Relaxed point defects in Cu2HgSiTe3Se (Cm)

Each is one defect in a periodic cell, named by the atoms that it adds and removes. Nearby atoms may have rearranged, and its site needn't be the most stable one. Unless it was free, the lattice is the bulk crystal's, which may come from another functional.

Al in place of one Si atom (AlCu24Hg12Se12Si11Te36, charge -1), relaxed in r2SCAN+rVV10:
96
Lattice="-12.8294 0 -5.7581 0.1279 -8.5429 11.5145 0.1279 8.5429 11.5145" pbc="T T T"
Hg -10.7 0.001 -2.971
Te -10.665 -2.326 -1.386
Te -10.67 2.327 -1.387
Cu -8.565 -2.007 0.006
Cu -8.564 2 0.004
Te -12.503 -0.001 1.198
Te -4.037 -0.001 1.163
Se -0.074 0.002 1.235
Se -8.645 0 1.332
Si -10.477 0.003 2.73
Al -1.939 0.006 2.705
Hg -10.543 -4.262 2.84
Hg -6.261 -0.002 2.824
Hg -10.544 4.264 2.843
Te -10.575 -6.605 4.349
Te -10.58 6.608 4.346
Te -6.339 -2.335 4.382
Te -10.6 -1.928 4.374
Te -2.08 -1.937 4.422
Te -10.598 1.929 4.379
Te -2.079 1.943 4.429
Te -6.341 2.335 4.376
Cu -8.478 -6.295 5.759
Cu -8.488 -2.256 5.762
Cu 0.031 -2.272 5.786
Cu -4.231 -2.035 5.778
Cu -4.234 2.028 5.781
Cu -8.486 2.248 5.759
Cu 0.031 2.271 5.791
Cu -8.484 6.288 5.759
Te -12.46 -4.276 6.963
Te -3.945 -4.29 6.976
Te -8.19 -0.003 6.962
Te -12.455 4.269 6.959
Te -3.948 4.284 6.977
Se -8.596 -4.272 7.066
Se -0.065 -4.287 7.093
Se -4.335 -0.001 7.07
Se -8.595 4.27 7.064
Se -0.067 4.288 7.098
Si -10.423 -4.285 8.485
Si -1.902 -4.285 8.495
Si -6.151 0.004 8.491
Si -10.419 4.288 8.485
Si -1.905 4.29 8.499
Hg -6.259 -4.277 8.6
Hg -10.497 0 8.613
Hg -1.985 -0.001 8.593
Hg -6.261 4.281 8.601
Te -6.3 -6.614 10.115
Te -2.029 -6.206 10.144
Te -10.534 -2.348 10.128
Te -2.022 -2.34 10.13
Te -6.28 -1.931 10.128
Te -6.274 1.937 10.131
Te -10.533 2.349 10.126
Te -2.029 2.34 10.128
Te -6.302 6.616 10.116
Te -2.025 6.207 10.152
Cu 0.108 -6.511 11.49
Cu -4.19 -6.295 11.495
Cu -4.17 -2.261 11.524
Cu -8.424 -2.032 11.516
Cu 0.088 -2.026 11.525
Cu -8.421 2.024 11.518
Cu 0.085 2.015 11.525
Cu -4.17 2.259 11.53
Cu -4.191 6.288 11.504
Cu 0.107 6.509 11.495
Te -8.115 -4.289 12.706
Te -12.383 -0.002 12.717
Te -3.869 -0.003 12.713
Te -8.113 4.281 12.706
Se -4.259 -4.281 12.826
Se -8.51 -0.001 12.812
Se -0.01 -0.002 12.833
Se -4.255 4.282 12.833
Si -6.082 -4.281 14.242
Si -10.335 0.003 14.231
Si -6.08 4.287 14.243
Si -1.837 0.002 14.253
Hg -1.931 -4.317 14.411
Hg -6.177 0.001 14.366
Hg -1.914 4.317 14.417
Te -6.21 -2.345 15.882
Te -1.96 -1.934 15.88
Te -1.956 1.933 15.884
Te -6.21 2.347 15.879
Cu 0.15 -2.256 17.279
Cu -4.104 -2.02 17.272
Cu -4.103 2.01 17.274
Cu 0.154 2.248 17.276
Te -8.072 -0.003 18.473
Se -4.198 -0.002 18.587
Si -6.036 0.001 19.99
Hg -1.863 -0.002 20.132

One Se vacancy (Cu16Hg8Se7Si8Te24), relaxed in r2SCAN+rVV10:
63
Lattice="-8.5103 -8.5429 -0.0006 -8.5103 8.5429 -0.0006 25.4031 0 -11.5127" pbc="T T T"
Cu 16.906 -2.025 -11.508
Cu 16.906 2.025 -11.508
Cu 12.729 -2.171 -11.384
Cu 21.168 -2.227 -11.448
Cu 12.729 2.171 -11.384
Cu 21.168 2.227 -11.448
Hg 8.464 0 -10.33
Se 12.485 -4.266 -10.196
Te 17.137 -4.249 -10.235
Se 16.773 0 -10.211
Te 21.428 0 -10.215
Te 17.137 4.249 -10.235
Se 12.485 4.266 -10.196
Te 12.775 0 -10.068
Si 14.913 0 -8.804
Hg 14.749 -4.255 -8.666
Si 10.686 -4.166 -8.71
Si 10.686 4.166 -8.71
Hg 14.749 4.255 -8.666
Si 6.387 0 -8.644
Hg 18.999 0 -8.635
Te 10.56 -2.055 -7.4
Te 10.56 2.055 -7.4
Te 6.341 -6.617 -7.13
Te 2.095 -2.366 -7.146
Te 6.338 -1.972 -7.072
Te 6.338 1.972 -7.072
Te 2.095 2.366 -7.146
Te 6.341 6.617 -7.13
Cu 4.093 -6.551 -5.879
Cu 4.093 6.551 -5.879
Cu -0.05 -2.26 -5.76
Cu 8.569 -2.257 -5.821
Cu -0.05 2.26 -5.76
Cu 8.569 2.257 -5.821
Cu 4.17 -2.058 -5.697
Cu 4.17 2.058 -5.697
Te 4.459 -4.335 -4.57
Te 0.205 0 -4.55
Te 8.742 0 -4.557
Te 4.459 4.335 -4.57
Se -0.167 -4.288 -4.459
Se -4.467 0 -4.48
Se -0.167 4.288 -4.459
Se 4.08 0 -4.436
Si -2.006 -4.286 -3.028
Si -6.263 0 -3.013
Hg -2.172 0 -3.005
Si 2.239 0 -3.031
Si -2.006 4.286 -3.028
Hg 2.12 -4.3 -2.95
Hg 6.446 0 -2.936
Hg 2.12 4.3 -2.95
Te -6.226 -6.596 -1.392
Te -10.62 -2.317 -1.375
Te -2.126 -2.309 -1.402
Te -6.339 -1.938 -1.361
Te -6.339 1.938 -1.361
Te -10.62 2.317 -1.375
Te -2.126 2.309 -1.402
Te -6.226 6.596 -1.392
Cu -8.399 -6.233 -0.266
Cu -8.399 6.233 -0.266

Ni in place of one Cu atom (Cu11Hg6NiSe6Si6Te18, charge +1, atomic moments summing to 1.7 μB), loosely relaxed in r2SCAN+rVV10:
48
Lattice="4.1912 8.5429 -5.757 4.3191 8.5429 5.7575 8.5103 -8.5429 0.0006" pbc="T T T"
Se 12.526 -0.016 -4.417
Se 8.317 4.245 -4.427
Si 10.694 0.012 -2.978
Si 6.492 4.285 -3.009
Hg 10.665 4.307 -2.916
Hg 6.417 8.546 -2.918
Te 6.318 -2.304 -1.378
Te 10.609 -1.932 -1.363
Te 2.085 2 -1.394
Te 10.577 1.971 -1.37
Te 6.34 2.338 -1.386
Te 6.338 6.225 -1.368
Te 14.815 6.206 -1.398
Te 10.602 6.618 -1.374
Te 10.621 10.509 -1.375
Te 6.363 10.866 -1.374
Ni 8.494 -6.607 0.005
Cu 4.196 -2.277 0.028
Cu 8.45 -2.047 -0.019
Cu 8.448 1.984 0.025
Cu 4.208 2.246 -0.001
Cu 12.72 2.242 -0.009
Cu 4.207 6.266 0.026
Cu 12.708 6.268 0.028
Cu 8.461 6.512 0.015
Cu 8.486 10.554 0.026
Cu 12.753 10.782 0.001
Cu 8.45 15.086 -0.03
Te 8.76 -4.329 1.157
Te 4.517 -0.009 1.194
Te 8.781 4.245 1.212
Te 4.502 8.538 1.192
Te 13.014 8.528 1.2
Te 8.785 12.832 1.191
Se 8.38 -0.045 1.327
Se 4.125 4.243 1.322
Se 12.651 4.243 1.321
Se 8.374 8.531 1.334
Si 6.55 0.019 2.749
Si 2.301 4.245 2.737
Si 10.833 4.304 2.745
Si 6.528 8.547 2.736
Hg 10.718 0.014 2.826
Hg 6.476 4.3 2.83
Hg 10.727 8.564 2.831
Hg 6.498 12.87 2.808
Te 10.711 2.35 4.399
Te 6.418 6.614 4.373

Ni in place of one Cu atom (Cu11Hg6NiSe6Si6Te18, charge +3), relaxed in r2SCAN+rVV10:
48
Lattice="4.1912 8.5429 -5.757 4.3191 8.5429 5.7575 8.5103 -8.5429 0.0006" pbc="T T T"
Se 12.53 0.025 -4.457
Se 8.301 4.244 -4.427
Si 10.725 0.017 -2.984
Si 6.485 4.301 -2.996
Hg 2.162 4.291 -2.916
Hg 10.641 4.321 -2.935
Hg 6.401 8.562 -2.927
Te 6.31 -2.292 -1.362
Te 10.601 -1.935 -1.351
Te 10.564 1.98 -1.38
Te 6.32 2.347 -1.366
Te 6.327 6.249 -1.36
Te 14.808 6.23 -1.388
Te 10.6 6.619 -1.363
Te 10.602 10.522 -1.368
Te 6.347 10.866 -1.371
Te 2.003 1.974 -1.346
Ni 8.468 -6.565 0.039
Cu 4.177 -2.277 0.03
Cu 8.449 -2.039 -0.009
Cu 8.449 1.987 0.034
Cu 4.172 2.258 -0.009
Cu 12.708 2.254 -0.005
Cu 4.203 6.265 0.047
Cu 12.712 6.269 0.047
Cu 8.463 6.524 0.011
Cu 8.474 10.556 0.048
Cu 12.752 10.794 -0.007
Cu 8.438 15.106 -0.007
Te 8.713 -4.349 1.165
Te 4.49 -0.005 1.198
Te 8.774 4.256 1.22
Te 4.488 8.549 1.202
Te 13.002 8.537 1.209
Te 8.76 12.835 1.207
Se 8.372 -0.042 1.333
Se 4.104 4.24 1.327
Se 12.64 4.242 1.332
Se 8.374 8.523 1.334
Si 2.289 4.257 2.749
Si 6.54 8.551 2.748
Si 6.549 0.024 2.76
Hg 10.714 0.034 2.825
Hg 6.478 4.303 2.825
Si 10.839 4.299 2.772
Hg 10.718 8.581 2.83
Te 10.738 2.336 4.448
Te 6.39 6.615 4.388

Ni in place of one Cu atom (Cu11Hg6NiSe6Si6Te18, atomic moments summing to 0.9 μB), relaxed in r2SCAN+rVV10:
48
Lattice="4.1912 8.5429 -5.757 4.3191 8.5429 5.7575 8.5103 -8.5429 0.0006" pbc="T T T"
Se 12.529 -0.023 -4.49
Se 8.321 4.243 -4.426
Si 10.734 0.015 -3
Si 6.485 4.274 -3.021
Hg 2.188 4.291 -2.927
Hg 10.671 4.305 -2.902
Hg 6.365 8.549 -2.947
Te 6.326 -2.315 -1.376
Te 10.61 -1.932 -1.378
Te 2.027 1.969 -1.388
Te 10.585 1.959 -1.367
Te 6.324 2.34 -1.382
Te 6.326 6.222 -1.385
Te 14.823 6.209 -1.397
Te 10.599 6.632 -1.366
Te 10.635 10.507 -1.38
Te 6.363 10.869 -1.382
Cu 4.201 -2.272 0.032
Cu 8.457 -2.029 -0.008
Cu 8.436 1.995 0.012
Cu 4.166 2.248 -0.019
Cu 12.726 2.24 -0.001
Cu 4.202 6.273 0.025
Cu 12.712 6.276 0.026
Cu 8.451 6.49 -0.001
Cu 8.495 10.536 0.004
Cu 12.777 10.781 -0.008
Cu 8.448 15.043 -0.028
Ni 8.521 -6.542 0.092
Te 8.74 -4.281 1.186
Te 4.508 0.002 1.199
Te 8.786 4.24 1.217
Te 4.519 8.536 1.204
Te 13.022 8.533 1.214
Te 8.78 12.802 1.186
Se 8.374 -0.026 1.324
Se 4.116 4.244 1.323
Se 12.65 4.25 1.324
Se 8.387 8.511 1.31
Si 6.543 0.016 2.745
Si 2.284 4.258 2.736
Si 6.558 8.557 2.737
Hg 10.713 0.034 2.833
Hg 6.468 4.312 2.83
Si 10.835 4.279 2.757
Hg 10.719 8.558 2.827
Te 10.765 2.341 4.432
Te 6.419 6.626 4.379

Ni in place of one Cu atom (Cu11Hg6NiSe6Si6Te18, charge +2, atomic moments summing to 0.9 μB), loosely relaxed in r2SCAN+rVV10:
48
Lattice="4.1912 8.5429 -5.757 4.3191 8.5429 5.7575 8.5103 -8.5429 0.0006" pbc="T T T"
Se 12.529 -0.017 -4.418
Se 8.316 4.242 -4.431
Si 10.701 0.019 -2.974
Si 6.498 4.288 -3.005
Hg 10.663 4.309 -2.921
Hg 6.415 8.547 -2.921
Te 6.318 -2.3 -1.38
Te 10.606 -1.937 -1.366
Te 2.087 2.012 -1.39
Te 10.577 1.976 -1.365
Te 6.34 2.335 -1.386
Te 6.334 6.23 -1.366
Te 14.817 6.215 -1.398
Te 10.603 6.615 -1.373
Te 10.62 10.514 -1.374
Te 6.364 10.863 -1.374
Ni 8.495 -6.614 0.003
Cu 4.199 -2.279 0.029
Cu 8.449 -2.054 -0.015
Cu 8.448 1.98 0.03
Cu 4.21 2.244 0.003
Cu 12.721 2.239 -0.006
Cu 4.204 6.261 0.028
Cu 12.713 6.266 0.03
Cu 8.459 6.511 0.016
Cu 8.489 10.551 0.028
Cu 12.754 10.781 0.002
Cu 8.451 15.086 -0.025
Te 8.755 -4.338 1.158
Te 4.514 -0.011 1.197
Te 8.776 4.245 1.21
Te 4.497 8.534 1.193
Te 13.008 8.527 1.204
Te 8.78 12.83 1.193
Se 8.379 -0.051 1.324
Se 4.125 4.239 1.319
Se 12.65 4.24 1.317
Se 8.374 8.528 1.332
Si 2.307 4.251 2.741
Si 10.837 4.306 2.746
Si 6.534 8.558 2.741
Si 6.556 0.024 2.754
Hg 10.712 0.018 2.815
Hg 6.474 4.304 2.821
Hg 10.724 8.571 2.823
Hg 6.496 12.873 2.8
Te 10.712 2.348 4.398
Te 6.417 6.611 4.369

Ni in place of one Cu atom (Cu23Hg12NiSe12Si12Te36, charge -1), relaxed in r2SCAN+rVV10:
96
Lattice="-12.8294 0 -5.7581 0.1279 -8.5429 11.5145 0.1279 8.5429 11.5145" pbc="T T T"
Hg -10.733 -0.001 -2.951
Te -10.66 -2.333 -1.378
Te -10.66 2.337 -1.395
Cu -8.551 -2.011 0.004
Cu -8.552 2.016 0
Te -12.504 0 1.201
Te -3.986 0.007 1.204
Se -0.146 0.09 1.238
Se -8.642 0.006 1.319
Si -10.471 -0.004 2.736
Si -1.93 0.007 2.723
Hg -6.292 -0.004 2.842
Hg -10.536 -4.345 2.878
Hg -10.559 4.291 2.867
Te -6.342 -2.345 4.373
Te -10.601 -1.946 4.36
Te -2.082 -1.93 4.38
Te -10.599 1.935 4.377
Te -2.084 1.938 4.371
Te -6.343 2.343 4.371
Te -10.601 6.635 4.372
Te -10.677 -6.612 4.462
Cu -8.517 -6.3 5.759
Cu -8.493 -2.266 5.761
Cu 0.026 -2.265 5.779
Cu -4.233 -2.027 5.765
Cu -4.23 2.014 5.762
Cu -8.485 2.249 5.763
Cu 0.029 2.254 5.76
Cu -8.498 6.297 5.771
Te -12.451 -4.346 6.896
Te -3.941 -4.279 6.963
Te -8.19 -0.009 6.956
Te -12.439 4.285 6.958
Te -3.931 4.268 6.961
Se -8.591 -4.275 7.079
Se -0.07 -4.275 7.095
Se -4.323 -0.002 7.071
Se -8.583 4.273 7.075
Se -0.072 4.271 7.079
Si -10.44 -4.264 8.48
Si -1.901 -4.313 8.508
Si -6.151 -0.001 8.484
Si -10.409 4.277 8.496
Si -1.896 4.284 8.499
Hg -6.255 -4.274 8.588
Hg -10.502 -0.002 8.611
Hg -1.979 -0.016 8.62
Hg -6.24 4.283 8.605
Te -6.27 -6.607 10.132
Te -2.018 -2.357 10.135
Te -10.534 -2.334 10.141
Te -6.274 -1.932 10.127
Te -6.274 1.934 10.124
Te -10.539 2.339 10.132
Te -2.022 2.338 10.129
Te -2.016 6.22 10.129
Te -6.276 6.622 10.13
Te -1.956 -6.208 10.211
Ni 0.083 -6.497 11.517
Cu -4.152 -6.281 11.505
Cu -4.166 -2.266 11.524
Cu 0.097 -2.054 11.531
Cu -8.417 -2.021 11.52
Cu -8.42 2.018 11.519
Cu 0.088 2.017 11.535
Cu -4.169 2.25 11.523
Cu -4.164 6.296 11.524
Cu 0.087 6.559 11.534
Te -8.129 -4.276 12.717
Te -12.374 0.002 12.739
Te -3.866 -0.007 12.719
Te -8.115 4.277 12.708
Se -4.255 -4.274 12.846
Se -8.502 0.001 12.826
Se -0.01 -0.014 12.83
Se -4.251 4.274 12.831
Si -6.089 -4.264 14.243
Si -6.086 4.268 14.238
Hg -1.853 -4.255 14.348
Si -1.832 0.003 14.257
Si -10.33 0.05 14.261
Hg -6.177 0.003 14.358
Hg -1.913 4.276 14.371
Te -6.22 -2.337 15.895
Te -1.962 -1.922 15.905
Te -1.96 1.937 15.897
Te -6.235 2.341 15.885
Cu 0.156 -2.246 17.295
Cu -4.112 -2.02 17.285
Cu -4.119 2.017 17.275
Cu 0.151 2.251 17.295
Te -8.093 0.002 18.496
Se -4.216 0.003 18.586
Si -6.04 0.009 19.994
Hg -1.867 0.063 20.139
